Relaxed surfaces of PdHg (P4/mmm)

Miller indices refer to the conventional cell with roughly a = 3.1 Å, c = 3.7 Å. A slab's termination, or an adsorbate's site, needn't be the most stable one. Unless it was free, the lattice is the bulk crystal's, which may come from another functional.

A (101) slab (4 Hg and 4 Pd atoms), relaxed in r2SCAN:
8
Lattice="3.0491 0 0 0 4.8432 0 0 0 21.387" pbc="T T F"
Hg 1.525 0.554 6.971
Pd 0 2.956 7.295
Pd 0 1.024 9.483
Hg 1.525 3.478 9.556
Hg 1.525 1.454 11.831
Pd 0 3.908 11.904
Pd 0 1.977 14.092
Hg 1.525 4.378 14.416

A (101) slab with H added as an adsorbate (1 H, 16 Hg and 16 Pd atoms), relaxed in r2SCAN with the first 16 atoms held:
33
Lattice="6.0981 4.8432 0 -6.0981 4.8432 0 0 0 21.387" pbc="T T F"
Hg -4.574 5.397 5.721
Hg -1.525 5.397 5.721
Hg 1.525 5.397 5.721
Hg 4.574 5.397 5.721
Pd -3.049 2.956 6.045
Pd 0 2.956 6.045
Pd 3.049 2.956 6.045
Pd 0 7.799 6.045
Pd 0 1.024 8.233
Pd -3.049 5.867 8.233
Pd 0 5.867 8.233
Pd 3.049 5.867 8.233
Hg -1.525 3.478 8.306
Hg 1.525 3.478 8.306
Hg -1.525 8.321 8.306
Hg 1.525 8.321 8.306
Hg -1.557 1.463 10.592
Hg 1.525 1.455 10.578
Hg -1.492 6.306 10.592
Hg 1.525 6.312 10.583
Pd -3.038 3.928 10.655
Pd -0.001 3.905 10.654
Pd 3.05 3.905 10.654
Pd -0.011 8.771 10.655
Pd -0.041 1.954 12.833
Pd -3.008 6.797 12.833
Pd 0.06 6.825 12.921
Pd 2.989 6.825 12.921
Hg 1.525 4.263 13.138
Hg -4.574 4.446 13.169
Hg -1.519 4.369 13.19
Hg 4.568 4.369 13.19
H 1.525 6.578 13.84

A (101) slab with H added as an adsorbate (1 H, 16 Hg and 16 Pd atoms), relaxed in r2SCAN with the first 16 atoms held:
33
Lattice="6.0981 4.8432 0 -6.0981 4.8432 0 0 0 21.387" pbc="T T F"
Hg -4.574 5.397 5.721
Hg -1.525 5.397 5.721
Hg 1.525 5.397 5.721
Hg 4.574 5.397 5.721
Pd -3.049 2.956 6.045
Pd 0 2.956 6.045
Pd 3.049 2.956 6.045
Pd 0 7.799 6.045
Pd 0 1.024 8.233
Pd -3.049 5.867 8.233
Pd 0 5.867 8.233
Pd 3.049 5.867 8.233
Hg -1.525 3.478 8.306
Hg 1.525 3.478 8.306
Hg -1.525 8.321 8.306
Hg 1.525 8.321 8.306
Hg -1.514 1.46 10.588
Hg 1.514 1.46 10.588
Hg -1.528 6.285 10.589
Hg 1.528 6.285 10.589
Pd -3.053 3.917 10.671
Pd 0 3.887 10.661
Pd 3.053 3.917 10.671
Pd 0 8.739 10.657
Pd 0 6.777 12.844
Pd 0 1.925 12.946
Pd -3.049 6.793 12.852
Pd 3.049 6.793 12.852
Hg -4.574 4.331 13.167
Hg -1.518 4.346 13.196
Hg 1.518 4.346 13.196
Hg 4.574 4.331 13.167
H 0 1.615 14.486

A (101) slab with S added as an adsorbate (16 Hg, 16 Pd and 1 S atoms), relaxed in r2SCAN with the first 16 atoms held:
33
Lattice="6.0981 4.8432 0 -6.0981 4.8432 0 0 0 21.387" pbc="T T F"
Hg -4.574 5.397 5.721
Hg -1.525 5.397 5.721
Hg 1.525 5.397 5.721
Hg 4.574 5.397 5.721
Pd -3.049 2.956 6.045
Pd 0 2.956 6.045
Pd 3.049 2.956 6.045
Pd 0 7.799 6.045
Pd 0 1.024 8.233
Pd -3.049 5.867 8.233
Pd 0 5.867 8.233
Pd 3.049 5.867 8.233
Hg -1.525 3.478 8.306
Hg 1.525 3.478 8.306
Hg -1.525 8.321 8.306
Hg 1.525 8.321 8.306
Hg -1.48 1.471 10.572
Hg -1.569 6.314 10.572
Hg 1.525 6.309 10.561
Hg 1.525 1.432 10.662
Pd -3.069 3.894 10.662
Pd -0.015 3.936 10.651
Pd 3.064 3.936 10.651
Pd 0.02 8.738 10.662
Pd -0.033 6.678 12.814
Pd 3.083 6.678 12.814
Pd -0.034 1.998 12.929
Pd -3.015 6.841 12.929
Hg -1.611 4.325 13.106
Hg 4.66 4.325 13.106
Hg 1.525 4.382 13.139
Hg -4.574 3.859 13.723
S 1.525 1.352 14.57

A (101) slab with S added as an adsorbate (16 Hg, 16 Pd and 1 S atoms), relaxed in r2SCAN with the first 16 atoms held:
33
Lattice="6.0981 4.8432 0 -6.0981 4.8432 0 0 0 21.387" pbc="T T F"
Hg -4.574 5.397 5.721
Hg -1.525 5.397 5.721
Hg 1.525 5.397 5.721
Hg 4.574 5.397 5.721
Pd -3.049 2.956 6.045
Pd 0 2.956 6.045
Pd 3.049 2.956 6.045
Pd 0 7.799 6.045
Pd 0 1.024 8.233
Pd -3.049 5.867 8.233
Pd 0 5.867 8.233
Pd 3.049 5.867 8.233
Hg -1.525 3.478 8.306
Hg 1.525 3.478 8.306
Hg -1.525 8.321 8.306
Hg 1.525 8.321 8.306
Hg -1.525 1.481 10.609
Hg 1.533 1.465 10.572
Pd 3.048 3.933 10.642
Hg -1.525 6.268 10.642
Hg 1.516 6.309 10.572
Pd 0.001 8.776 10.642
Pd -3.041 3.904 10.65
Pd -0.009 3.904 10.65
Pd 0.049 1.87 12.886
Pd 3 6.714 12.886
Pd -3.107 6.87 12.856
Pd 0.058 6.87 12.856
Hg 4.574 4.275 13.132
Hg -4.457 4.353 13.112
Hg 1.408 4.353 13.112
Hg -1.525 4.907 13.927
S -1.525 2.442 14.51

A (101) slab (16 Hg and 16 Pd atoms), relaxed in r2SCAN with the first 16 atoms held:
32
Lattice="6.0981 4.8432 0 -6.0981 4.8432 0 0 0 21.387" pbc="T T F"
Hg -4.574 5.397 5.721
Hg -1.525 5.397 5.721
Hg 1.525 5.397 5.721
Hg 4.574 5.397 5.721
Pd -3.049 2.956 6.045
Pd 0 2.956 6.045
Pd 3.049 2.956 6.045
Pd 0 7.799 6.045
Pd 0 1.024 8.233
Pd -3.049 5.867 8.233
Pd 0 5.867 8.233
Pd 3.049 5.867 8.233
Hg -1.525 3.478 8.306
Hg 1.525 3.478 8.306
Hg -1.525 8.321 8.306
Hg 1.525 8.321 8.306
Hg -1.524 1.45 10.585
Hg 1.525 1.45 10.585
Hg -1.525 6.293 10.585
Hg 1.525 6.293 10.585
Pd -3.049 3.903 10.66
Pd 0 3.903 10.66
Pd 3.049 3.903 10.66
Pd 0 8.746 10.66
Pd 0.001 1.97 12.844
Pd -3.05 6.813 12.844
Pd 0 6.814 12.843
Pd 3.049 6.814 12.843
Hg -4.574 4.374 13.176
Hg -1.525 4.372 13.174
Hg 1.525 4.373 13.175
Hg 4.574 4.372 13.174
